Relaxed structures from a DFT study of interstitial H in amorphous Ga-Zn oxide (Ga:Zn = 1:1)

They can include metastable forms and reference structures, such as a clean host or a free molecule. Learned potentials proposed many of the starting structures, and made any amorphous part.

A periodic cell (Ga36O90Zn36), relaxed in r2SCAN:
162
Lattice="12.6413 0 0 0 12.6413 0 0 0 12.6413" pbc="T T T"
O 11.354 1.419 0.033
Zn 9.609 11.188 -0.001
Zn 2.808 6.343 0.056
O 7.911 11.998 0.148
Ga 10.441 2.933 0.274
Zn 8.851 7.789 0.421
O 5.581 9.793 0.385
O 3.939 2.591 0.544
O 11.494 4.44 0.636
O 8.939 5.562 0.858
Ga 4.163 10.914 0.921
O 6.381 4.4 1.086
Ga 11.58 9.289 1.055
Zn 12.225 0.263 1.219
Zn 7.636 0.955 1.257
O 10.825 7.583 1.311
O 2.461 7.687 1.262
O 11.028 11.117 1.339
Zn 2.622 1.202 1.387
O 9.084 2.731 1.578
Zn 6.294 8.24 1.625
Zn 7.19 10.839 1.607
O 1.322 12.331 1.556
Ga 5.297 3.038 1.7
Ga 10.862 5.821 1.833
O 8.08 9.073 1.811
Ga 8.043 4.382 2.002
O 5.479 11.719 2.096
O 0.33 9.356 2.344
O 6.615 1.999 2.542
O 1.46 2.616 2.457
O 3.245 10.374 2.558
Ga 1.45 10.835 2.589
O 12.607 5.802 2.685
Zn 3.47 8.357 2.784
O 8.428 12.165 2.761
Ga 10.227 11.78 2.924
O 11.308 0.652 3.049
O 3.592 1.006 3.131
Ga 0.623 4.14 3.083
Zn 10.117 2.206 3.155
O 9.851 4.94 3.167
Zn 0.684 7.569 3.213
O 5.317 7.891 3.17
O 4.429 3.605 3.305
Zn 8.951 9.039 3.543
O 7.208 4.879 3.598
Ga 4.647 12.255 3.612
Ga 2.823 2.608 3.8
O 11.8 3.22 4.021
O 10.345 10.371 4.032
O 2.412 7.47 4.215
Ga 7.061 1.77 4.275
O 2.019 4.323 4.346
O 0.906 11.348 4.346
O 9.661 7.503 4.392
Zn 12.53 1.385 4.524
Ga 5.649 4.389 4.475
O 7.293 9.697 4.455
Zn 7.707 11.521 4.496
O 8.885 1.764 4.597
Zn 8.444 5.993 4.558
O 6.172 0.163 4.762
Ga 10.739 4.554 4.751
Ga 6.136 8.34 4.767
Zn 12.053 10.171 4.826
Ga 2.909 5.835 4.9
O 12.599 8.332 5.077
O 1.862 1.533 5.191
O 3.823 11.691 5.271
O 4.668 5.61 5.411
Ga 2.047 12.283 5.435
O 6.347 2.966 5.467
O 11.695 5.865 5.561
O 7.165 7.006 5.658
Ga 10.948 7.628 5.661
O 11.457 0.796 6.048
O 9.284 4.511 5.964
O 8.814 11.915 6.024
Ga 9.635 0.935 6.122
Zn 1.586 8.154 6.236
O 4.989 8.454 6.184
Zn 5.274 0.039 6.445
O 2.113 6.16 6.571
Zn 4.127 10.049 6.564
O 10.849 9.515 6.702
Zn 7.729 3.208 6.814
Zn 5.368 6.694 7.006
Zn 0.258 5.828 7.062
O 2.323 9.722 7.072
Ga 9.259 10.492 7.07
Zn 2.498 1.933 7.191
O 9.895 7.004 7.233
Ga 8.12 7.514 7.186
O 1.445 12.417 7.178
O 3.534 3.556 7.374
O 9.01 1.954 7.476
Ga 10.113 5.18 7.531
O 7.913 9.287 7.525
Zn 12.383 0.939 7.701
O 4.308 0.994 7.787
O 5.324 11.094 7.83
O 11.764 4.489 7.924
Ga 2.951 5.145 7.93
O 0.293 7.628 7.99
O 1.003 2.206 8.347
O 6.547 3.572 8.343
O 6.992 6.594 8.309
Ga 11.784 9.045 8.272
Ga 1.697 10.951 8.278
Zn 4.829 2.809 8.647
O 4.213 6.291 8.555
Zn 6.426 9.703 8.738
O 9.448 11.239 8.703
O 9.119 4.551 8.924
O 0.122 10.445 9.007
Ga 4.489 12.259 9.043
Ga 0.346 3.708 9.077
Ga 7.303 5.009 9.131
O 1.559 5.111 9.136
Zn 9.643 2.665 9.194
O 11.154 1.291 9.293
O 2.885 11.542 9.607
Ga 9.851 0.044 9.709
Zn 0.976 6.938 9.733
O 10.719 8.678 9.671
O 5.284 8.555 10.03
O 8.391 1.041 10.237
Ga 4.096 7.15 10.174
Zn 9.329 9.892 10.245
O 5.443 0.061 10.493
O 4.152 2.598 10.47
O 7.374 10.162 10.504
O 12.499 3.364 10.797
O 2.424 7.642 10.784
Zn 12.278 10.805 10.898
Zn 12.323 1.385 10.958
O 7.261 4.74 10.968
O 10.539 11.624 11.027
Zn 7.217 12.206 10.991
O 12.332 6.437 11.14
Zn 7.654 2.615 11.235
O 9.474 6.849 11.231
Ga 11.061 7.825 11.289
O 0.721 12.425 11.257
O 9.502 3.418 11.401
Ga 2.415 11.838 11.438
O 4.336 5.815 11.531
Ga 6.272 9.005 11.51
Zn 3.336 3.86 11.617
Ga 8.994 5.199 11.624
Ga 4.801 1.398 11.759
Ga 0.11 4.812 11.93
O 12.523 9.161 12.035
O 9.921 9.249 12.205
Zn 6.09 5.659 12.308
O 6.477 1.793 12.448
O 1.851 4.725 12.43
Zn 1.782 8.736 12.379
O 2.822 10.324 12.358
O 6.817 7.493 12.496
O 3.659 0.067 12.559

A periodic cell (Ga36HO90Zn36, charge -1), relaxed in r2SCAN:
163
Lattice="12.6413 0 0 0 12.6413 0 0 0 12.6413" pbc="T T T"
O 11.248 1.386 0.064
O 7.984 12.03 0.148
Ga 10.479 2.977 0.307
O 5.629 9.822 0.36
O 3.919 2.653 0.527
Zn 8.88 7.875 0.484
O 11.506 4.477 0.771
Ga 4.187 10.926 0.906
O 8.901 5.619 0.96
Zn 12.33 0.184 1.051
O 6.364 4.432 1.111
Ga 11.583 9.284 1.061
Zn 7.646 0.995 1.228
O 2.638 7.717 1.16
O 11.122 11.155 1.286
Zn 2.621 1.218 1.389
O 10.766 7.626 1.483
O 9.066 2.742 1.559
Zn 6.291 8.256 1.619
Zn 7.265 10.845 1.558
Ga 5.284 3.036 1.694
O 1.343 12.374 1.77
Ga 10.807 5.865 1.949
O 8.076 9.067 1.874
Ga 8.016 4.364 2.048
O 5.538 11.707 2.085
O 1.548 2.732 2.329
O 0.405 9.3 2.294
O 3.281 10.39 2.549
O 6.631 2.035 2.554
Zn 3.529 8.371 2.738
Ga 1.458 10.792 2.663
O 8.522 12.139 2.737
O 12.559 5.846 2.784
Ga 0.593 4.155 2.949
Ga 10.314 11.675 2.912
Zn 10.107 2.021 3.011
O 11.337 0.565 3.108
O 3.751 1.088 3.056
O 9.775 4.9 3.212
O 5.374 7.931 3.205
O 4.393 3.662 3.308
Zn 0.703 7.596 3.265
O 7.174 4.862 3.643
Zn 9.069 8.922 3.56
Ga 4.68 12.263 3.582
Ga 2.814 2.603 3.747
O 11.792 3.178 3.858
O 10.537 10.169 3.859
O 2.475 7.437 4.093
Ga 7.041 1.775 4.292
O 1.94 4.373 4.343
O 9.763 7.358 4.428
Zn 7.684 11.463 4.381
Zn 12.544 1.38 4.479
O 8.881 1.856 4.516
Ga 5.628 4.355 4.513
O 0.948 11.161 4.462
Zn 8.433 5.949 4.589
O 7.471 9.62 4.567
Ga 10.613 4.299 4.731
O 6.221 0.134 4.774
Ga 6.209 8.348 4.797
O 1.809 1.434 4.911
Ga 2.963 5.886 4.865
Zn 12.049 10.059 5.021
O 12.629 8.158 5.18
O 3.877 11.674 5.223
Ga 2.091 12.286 5.367
O 6.323 2.938 5.508
O 4.671 5.582 5.471
O 7.218 6.992 5.705
Ga 11.082 7.313 5.671
O 9.053 11.813 5.713
O 11.644 5.467 5.767
Ga 9.622 0.896 5.925
O 9.266 4.36 6.045
O 11.419 1.103 6.074
Zn 0.711 4.539 6.091
O 5.066 8.481 6.214
H 0.755 3.054 6.535
O 2.023 6.025 6.521
Zn 5.26 12.64 6.461
Zn 1.431 7.981 6.604
Zn 4.052 10 6.563
O 10.948 9.725 6.754
Zn 7.744 3.215 6.874
Zn 5.423 6.711 7.032
Ga 9.294 10.562 7.017
O 2.274 9.68 7.138
O 10.001 6.962 7.217
Ga 8.226 7.519 7.207
O 1.791 12.518 7.152
O 8.697 1.589 7.342
O 3.416 3.445 7.524
Ga 10.322 5.113 7.476
Zn 2.462 1.736 7.633
O 8.034 9.297 7.55
Zn 12.057 1.756 7.709
O 4.465 0.984 7.893
Ga 2.905 5.118 7.935
O 5.285 11.038 7.86
O 0.206 7.675 8.115
O 11.632 3.997 8.16
O 6.561 3.704 8.328
O 7.034 6.69 8.344
Ga 11.803 9.148 8.31
Ga 1.712 11.043 8.259
O 4.156 6.329 8.481
O 9.173 11.568 8.541
Zn 4.901 2.832 8.663
Zn 6.468 9.674 8.705
O 0.96 2 8.838
Ga 9.154 0.716 8.919
O 9.194 4.708 8.91
O 0.156 10.551 9.023
Ga 7.398 5.094 9.134
Ga 4.521 12.215 9.114
O 10.8 1.511 9.293
Ga 0.5 3.698 9.28
O 1.647 5.098 9.287
O 2.831 11.657 9.647
Zn 0.926 6.926 9.733
O 10.629 8.892 9.67
Zn 10.414 3.409 9.781
O 5.301 8.539 10.017
Ga 4.085 7.148 10.13
Zn 9.365 10.313 10.077
O 7.985 1.12 10.219
O 4.181 2.587 10.475
O 7.4 10.168 10.482
O 5.357 12.562 10.659
O 12.172 3.591 10.843
O 2.42 7.628 10.762
Zn 11.676 0.767 10.868
Zn 12.269 10.718 10.916
O 10.585 11.701 10.895
O 7.236 4.795 10.972
Zn 7.194 12.168 11.031
Zn 7.534 2.712 11.192
O 12.245 6.545 11.157
Ga 10.981 7.951 11.239
O 9.419 6.933 11.292
O 9.431 3.532 11.529
O 4.329 5.777 11.457
Ga 6.302 9.001 11.486
Ga 2.358 11.875 11.471
O 0.61 12.358 11.534
Zn 3.319 3.864 11.601
Ga 4.782 1.394 11.791
Ga 8.887 5.315 11.755
Ga 0.017 4.947 11.983
O 12.565 9.135 12.046
Zn 6.026 5.679 12.335
O 10.024 9.302 12.322
O 2.864 10.35 12.33
O 1.783 4.748 12.372
Zn 1.822 8.762 12.363
O 6.431 1.858 12.513
O 6.804 7.494 12.504
O 3.59 0.113 12.615
Zn 2.785 6.343 12.604
Zn 9.726 11.3 12.553

A periodic cell (Ga36HO90Zn36, charge -1), relaxed in HSE06:
163
Lattice="12.6413 0 0 0 12.6413 0 0 0 12.6413" pbc="T T T"
O 11.269 1.41 0.072
O 7.988 12.031 0.157
Ga 10.472 2.986 0.302
O 5.629 9.822 0.362
O 3.93 2.646 0.537
Zn 8.89 7.876 0.483
O 11.494 4.487 0.75
Ga 4.179 10.911 0.915
O 8.897 5.613 0.955
Zn 12.307 0.191 1.091
O 6.363 4.427 1.109
Ga 11.587 9.281 1.056
Zn 7.638 1.003 1.223
O 2.61 7.698 1.151
O 11.111 11.148 1.301
Zn 2.623 1.204 1.395
O 10.777 7.619 1.472
O 9.069 2.747 1.56
Zn 6.305 8.267 1.619
Zn 7.261 10.851 1.564
Ga 5.28 3.044 1.706
O 1.336 12.364 1.766
Ga 10.81 5.862 1.94
O 8.084 9.071 1.871
Ga 8.014 4.367 2.038
O 5.518 11.687 2.102
O 1.55 2.741 2.328
O 0.387 9.303 2.305
O 3.258 10.357 2.527
O 6.619 2.03 2.557
Zn 3.521 8.346 2.724
Ga 1.453 10.786 2.663
O 8.514 12.134 2.749
O 12.555 5.83 2.78
Ga 10.302 11.675 2.916
Zn 10.101 2.028 3.022
Ga 0.595 4.151 2.962
O 11.325 0.564 3.104
O 3.748 1.092 3.062
O 9.781 4.903 3.203
O 5.371 7.918 3.192
O 4.394 3.658 3.316
Zn 0.701 7.588 3.256
O 7.175 4.858 3.631
Zn 9.059 8.932 3.573
Ga 4.699 12.291 3.592
Ga 2.808 2.602 3.743
O 11.789 3.181 3.864
O 10.518 10.189 3.885
O 2.469 7.413 4.08
Ga 7.044 1.781 4.29
O 1.943 4.369 4.344
O 9.759 7.357 4.424
Zn 7.685 11.467 4.403
Zn 12.532 1.38 4.492
O 8.878 1.844 4.522
Ga 5.632 4.358 4.508
O 7.439 9.625 4.542
O 0.954 11.163 4.461
Zn 8.43 5.944 4.589
Ga 10.617 4.316 4.722
O 6.221 0.149 4.782
Ga 6.196 8.343 4.782
O 1.804 1.426 4.896
Ga 2.965 5.879 4.865
Zn 12.049 10.058 5.019
O 12.619 8.157 5.184
O 3.881 11.682 5.214
Ga 2.095 12.286 5.363
O 6.338 2.95 5.498
O 4.673 5.578 5.461
O 7.22 7.005 5.69
Ga 11.077 7.307 5.66
O 9.037 11.816 5.742
O 11.645 5.471 5.759
Ga 9.618 0.892 5.931
O 9.27 4.366 6.031
O 11.411 1.091 6.081
Zn 0.712 4.55 6.092
O 5.058 8.477 6.196
H 0.773 3.057 6.546
O 2.036 6.024 6.52
Zn 5.253 12.63 6.469
Zn 1.424 7.982 6.606
Zn 4.055 9.995 6.571
O 10.954 9.738 6.769
Zn 7.744 3.205 6.881
Zn 5.416 6.717 7.026
Ga 9.303 10.563 7.033
O 2.278 9.682 7.142
O 1.805 12.515 7.147
O 9.994 6.958 7.2
Ga 8.223 7.522 7.192
O 8.709 1.588 7.35
O 3.419 3.45 7.542
Ga 10.313 5.112 7.466
O 8.039 9.296 7.546
Zn 2.461 1.739 7.648
Zn 12.038 1.754 7.72
O 4.468 0.981 7.901
Ga 2.908 5.121 7.938
O 5.285 11.038 7.866
O 11.623 3.993 8.139
O 0.213 7.689 8.121
O 6.572 3.698 8.341
O 7.038 6.678 8.32
Ga 11.81 9.156 8.314
Ga 1.718 11.046 8.258
O 4.156 6.328 8.485
O 9.177 11.566 8.552
Zn 4.904 2.829 8.672
Zn 6.482 9.685 8.718
O 0.952 2.007 8.836
Ga 9.156 0.711 8.926
O 9.194 4.711 8.9
O 0.164 10.555 9.018
Ga 7.403 5.097 9.129
Ga 4.522 12.216 9.117
O 10.794 1.509 9.305
Ga 0.489 3.704 9.261
O 1.631 5.1 9.264
O 2.836 11.656 9.643
Zn 0.931 6.925 9.735
O 10.645 8.894 9.676
Zn 10.412 3.413 9.775
O 5.314 8.528 10.025
Ga 4.095 7.145 10.131
Zn 9.374 10.308 10.084
O 7.981 1.118 10.21
O 4.189 2.583 10.487
O 7.403 10.169 10.493
O 5.354 12.56 10.66
O 12.164 3.614 10.821
O 2.433 7.622 10.761
Zn 11.681 0.766 10.884
Zn 12.271 10.723 10.912
O 10.583 11.703 10.906
O 7.246 4.809 10.964
Zn 7.19 12.178 11.043
Zn 7.535 2.713 11.182
O 12.258 6.556 11.165
Ga 10.989 7.951 11.242
O 9.439 6.926 11.297
O 9.426 3.536 11.527
O 4.336 5.779 11.459
Ga 6.303 9.003 11.492
Ga 2.366 11.876 11.467
O 0.622 12.353 11.517
Zn 3.328 3.854 11.62
Ga 4.783 1.389 11.797
Ga 8.89 5.317 11.754
Ga 0.015 4.949 11.973
O 12.568 9.142 12.05
Zn 6.037 5.683 12.33
O 10.034 9.299 12.321
O 2.877 10.353 12.315
O 1.775 4.741 12.357
Zn 1.832 8.77 12.357
O 6.436 1.851 12.5
O 6.811 7.499 12.503
O 3.589 0.113 12.613
Zn 2.775 6.34 12.577
Zn 9.729 11.295 12.562

A periodic cell (Ga36O90Zn36), relaxed in r2SCAN:
162
Lattice="12.6413 0 0 0 12.6413 0 0 0 12.6413" pbc="T T T"
O 11.298 1.435 0.071
O 7.964 12.038 0.162
Ga 10.438 2.971 0.346
O 5.624 9.836 0.376
Zn 8.877 7.857 0.488
O 3.905 2.659 0.572
O 11.453 4.507 0.664
Ga 4.186 10.938 0.926
O 8.867 5.627 0.954
Zn 12.316 0.189 1.074
O 6.331 4.456 1.149
Ga 11.586 9.285 1.068
Zn 7.6 1.006 1.241
O 2.601 7.709 1.169
O 11.11 11.162 1.282
Zn 2.64 1.247 1.445
O 10.781 7.624 1.5
O 9.041 2.744 1.593
Zn 6.289 8.253 1.629
Zn 7.228 10.86 1.56
Ga 5.239 3.088 1.756
O 1.353 12.397 1.751
Ga 10.838 5.855 1.914
O 8.065 9.093 1.855
Ga 7.998 4.385 2.063
O 5.512 11.74 2.106
O 0.399 9.328 2.321
O 1.548 2.735 2.502
O 6.58 2.048 2.577
O 3.291 10.404 2.595
O 12.59 5.813 2.742
Zn 3.517 8.345 2.739
Ga 1.467 10.818 2.655
O 8.505 12.178 2.743
Ga 10.293 11.699 2.895
O 11.335 0.588 3.085
Zn 10.078 2.026 3.05
Ga 0.593 4.155 3.124
O 3.653 1.039 3.176
O 9.768 4.923 3.171
O 5.363 7.927 3.21
Zn 0.699 7.584 3.25
O 4.341 3.663 3.403
Zn 9.022 8.975 3.542
Ga 4.623 12.211 3.619
O 7.173 4.846 3.681
Ga 2.808 2.577 3.897
O 10.505 10.207 3.864
O 11.776 3.169 3.967
O 2.468 7.367 4.073
Ga 7.027 1.754 4.303
O 0.92 11.256 4.437
Zn 7.664 11.474 4.371
Zn 12.548 1.337 4.478
O 9.681 7.438 4.45
O 8.874 1.836 4.557
Ga 5.633 4.343 4.575
O 1.824 4.351 4.624
Zn 8.404 6.002 4.573
O 7.419 9.64 4.564
Ga 10.574 4.354 4.707
O 6.188 0.12 4.781
Ga 6.179 8.351 4.811
Ga 2.967 5.872 4.935
Zn 12.061 10.092 4.954
O 1.812 1.51 5.171
O 0.002 8.211 5.154
O 3.831 11.676 5.302
O 6.335 2.914 5.543
O 4.683 5.582 5.514
Ga 2.053 12.279 5.452
O 11.582 5.641 5.569
O 7.19 7 5.731
Ga 11.024 7.479 5.665
O 9.012 11.798 5.723
Ga 9.658 0.855 5.936
O 11.475 0.92 6.078
O 9.283 4.374 6.057
Zn 0.579 4.905 6.242
O 5.04 8.468 6.232
Zn 5.29 12.624 6.482
O 2.088 6.119 6.611
Zn 1.423 8.047 6.596
Zn 4.072 10.003 6.603
O 10.908 9.614 6.705
Zn 7.8 3.175 6.863
Ga 9.277 10.519 6.987
Zn 5.469 6.712 7.061
O 10.012 6.978 7.234
Ga 8.236 7.51 7.218
O 2.284 9.707 7.157
O 1.566 12.491 7.213
O 8.777 1.573 7.361
Ga 10.393 5.146 7.427
Zn 2.568 1.765 7.468
O 3.49 3.503 7.465
O 8.009 9.284 7.563
Zn 12.311 1.144 7.743
O 12.028 4.258 7.703
O 4.421 0.982 7.873
O 5.297 11.059 7.883
Ga 2.991 5.151 7.981
O 0.211 7.679 8.104
Ga 11.767 9.119 8.305
Ga 1.69 11.004 8.317
O 6.67 3.6 8.39
O 7.119 6.607 8.359
O 4.258 6.318 8.542
O 9.283 11.524 8.516
O 1.056 2.095 8.598
Zn 4.929 2.845 8.668
Zn 6.466 9.682 8.731
Ga 9.227 0.663 8.91
O 9.364 4.612 8.886
O 0.09 10.553 9.013
Ga 0.514 3.73 9.119
Ga 7.522 5.023 9.128
Ga 4.503 12.227 9.128
O 10.923 1.446 9.237
O 1.721 5.085 9.313
Zn 0.964 6.925 9.711
O 10.614 8.874 9.676
O 2.825 11.641 9.669
Zn 10.401 3.266 9.806
O 5.322 8.55 10.036
Zn 9.36 10.295 10.079
O 8.095 1.093 10.231
Ga 4.116 7.154 10.177
O 4.199 2.61 10.481
O 7.407 10.19 10.495
O 12.149 3.648 10.643
O 5.375 12.614 10.637
O 2.437 7.643 10.756
Zn 11.636 0.731 10.92
Zn 12.245 10.7 10.925
O 10.558 11.692 10.922
O 7.278 4.784 10.962
Zn 7.202 12.191 11.036
O 12.273 6.558 11.12
Zn 7.535 2.688 11.154
Ga 10.991 7.936 11.241
O 9.446 6.902 11.291
O 9.429 3.489 11.53
O 4.322 5.785 11.507
Ga 6.317 9.018 11.507
Ga 2.351 11.884 11.505
O 0.6 12.345 11.509
Zn 3.309 3.879 11.578
Ga 4.783 1.415 11.807
Ga 8.919 5.288 11.768
Ga 12.639 4.929 11.894
O 12.565 9.131 12.055
O 1.749 4.714 12.336
Zn 6.05 5.675 12.325
O 10.025 9.281 12.332
Zn 1.828 8.756 12.35
O 2.843 10.364 12.378
O 6.444 1.864 12.49
O 6.81 7.502 12.512
O 3.597 0.13 12.623
Zn 2.737 6.312 12.633
Zn 9.683 11.258 12.57

A periodic cell (Ga36HO90Zn36, charge +1), relaxed in r2SCAN:
163
Lattice="12.6413 0 0 0 12.6413 0 0 0 12.6413" pbc="T T T"
O 11.302 1.43 0.076
Zn 2.721 6.359 0.058
O 7.954 12.028 0.11
Ga 10.475 2.975 0.387
O 5.631 9.81 0.363
Zn 8.888 7.843 0.5
O 3.907 2.618 0.56
O 11.473 4.517 0.673
Ga 4.224 10.956 0.877
O 8.895 5.633 0.979
O 6.388 4.402 1.106
Ga 11.545 9.339 1.062
Zn 12.244 0.297 1.25
Zn 7.587 0.89 1.319
O 2.356 7.663 1.348
O 11.063 11.205 1.299
Zn 2.624 1.235 1.381
O 10.834 7.626 1.457
Zn 7.228 10.819 1.516
O 1.352 12.365 1.496
O 9.097 2.775 1.642
Zn 6.29 8.226 1.625
Ga 5.317 3.006 1.687
O 8.056 9.068 1.847
Ga 10.878 5.867 1.927
Ga 8.026 4.37 2.06
O 5.537 11.755 2.069
O 0.343 9.428 2.379
O 1.468 2.594 2.486
Ga 1.529 10.893 2.53
O 6.648 2.026 2.579
O 3.325 10.417 2.554
O 12.63 5.787 2.744
O 8.432 12.162 2.737
Zn 3.5 8.385 2.803
Ga 10.227 11.765 2.898
Zn 0.833 7.539 3.021
O 11.298 0.648 3.094
O 3.591 0.969 3.125
Ga 0.656 4.126 3.102
Zn 10.12 2.2 3.189
O 9.867 4.958 3.229
O 5.323 7.878 3.173
O 4.465 3.549 3.334
Zn 8.968 9.001 3.556
Ga 4.612 12.187 3.583
O 7.214 4.846 3.658
Ga 2.853 2.581 3.815
O 10.426 10.272 3.872
O 11.83 3.211 4.027
O 2.443 7.478 4.228
Ga 7.022 1.742 4.312
O 0.956 11.389 4.273
O 2.051 4.315 4.357
Zn 12.203 10.011 4.43
Zn 7.613 11.461 4.389
Zn 12.573 1.372 4.52
Ga 5.655 4.347 4.521
O 9.656 7.483 4.452
O 7.329 9.63 4.529
O 8.862 1.783 4.617
Zn 8.451 5.992 4.56
O 6.154 0.131 4.765
Ga 10.789 4.539 4.763
Ga 6.14 8.296 4.785
Ga 2.919 5.835 4.913
O 12.608 8.272 5.089
O 1.9 1.527 5.21
O 3.828 11.651 5.274
O 4.668 5.574 5.439
Ga 2.055 12.259 5.443
O 6.389 2.954 5.553
O 11.621 5.84 5.706
O 7.158 6.963 5.683
Ga 10.939 7.665 5.714
O 8.936 11.735 5.771
Ga 9.671 0.757 5.958
O 9.348 4.4 6.002
O 11.479 0.871 6.065
Zn 1.587 8.165 6.2
O 4.987 8.416 6.197
Zn 5.254 12.635 6.452
O 2.135 6.157 6.597
Zn 4.124 10.01 6.579
Zn 7.99 3.116 6.66
O 10.769 9.422 6.738
Zn 5.368 6.661 7.01
Ga 9.207 10.428 7.011
Zn 0.297 5.825 7.103
O 2.317 9.713 7.07
Zn 2.5 1.904 7.179
Ga 8.111 7.443 7.222
O 1.442 12.423 7.174
O 9.879 6.964 7.302
O 8.819 1.532 7.388
O 3.56 3.548 7.406
Ga 10.224 5.165 7.495
O 7.907 9.215 7.589
Zn 12.367 1.006 7.734
O 4.296 0.957 7.804
Ga 2.991 5.156 7.95
O 5.306 11.073 7.851
O 11.846 4.441 7.98
O 0.266 7.596 8.043
O 7.014 6.352 8.245
Ga 11.75 9.011 8.271
Ga 1.674 10.946 8.267
O 1.064 2.161 8.426
O 6.703 3.259 8.501
O 9.256 11.468 8.526
O 4.255 6.281 8.595
Zn 4.74 2.729 8.687
Zn 6.423 9.71 8.753
Ga 9.295 0.607 8.945
H 7.173 2.502 8.931
O 9.224 4.431 8.874
O 0.101 10.415 8.96
Ga 0.492 3.695 9.132
Ga 4.449 12.216 9.071
O 10.976 1.41 9.24
Ga 7.462 4.898 9.179
O 1.653 5.113 9.218
O 2.841 11.519 9.628
O 10.659 8.84 9.708
Zn 10.454 3.248 9.808
Zn 0.99 6.961 9.768
O 5.339 8.518 10.041
O 8.034 1.185 10.131
Zn 9.366 10.237 10.094
Ga 4.117 7.143 10.213
O 5.394 0.048 10.52
O 4.18 2.643 10.515
O 7.401 10.196 10.493
O 12.206 3.562 10.707
O 2.445 7.636 10.838
Zn 12.22 10.679 10.845
Zn 11.697 0.732 10.946
O 10.539 11.713 10.879
O 7.263 4.732 10.999
Zn 7.195 12.21 10.982
O 12.286 6.541 11.132
O 9.449 6.877 11.276
Ga 10.998 7.914 11.282
O 0.637 12.298 11.287
Zn 7.639 2.631 11.391
Ga 6.343 9 11.502
Ga 2.35 11.813 11.47
O 9.46 3.482 11.557
O 4.307 5.822 11.598
Zn 3.32 3.889 11.661
Ga 4.776 1.391 11.775
Ga 8.92 5.279 11.794
Ga 0.016 4.909 11.907
O 12.541 9.15 12.072
O 9.998 9.292 12.324
O 1.763 4.74 12.374
Zn 6.057 5.673 12.354
Zn 1.777 8.755 12.406
O 2.849 10.313 12.388
O 6.833 7.484 12.507
Zn 9.695 11.295 12.54
O 3.636 0.066 12.555
O 6.412 1.808 12.561
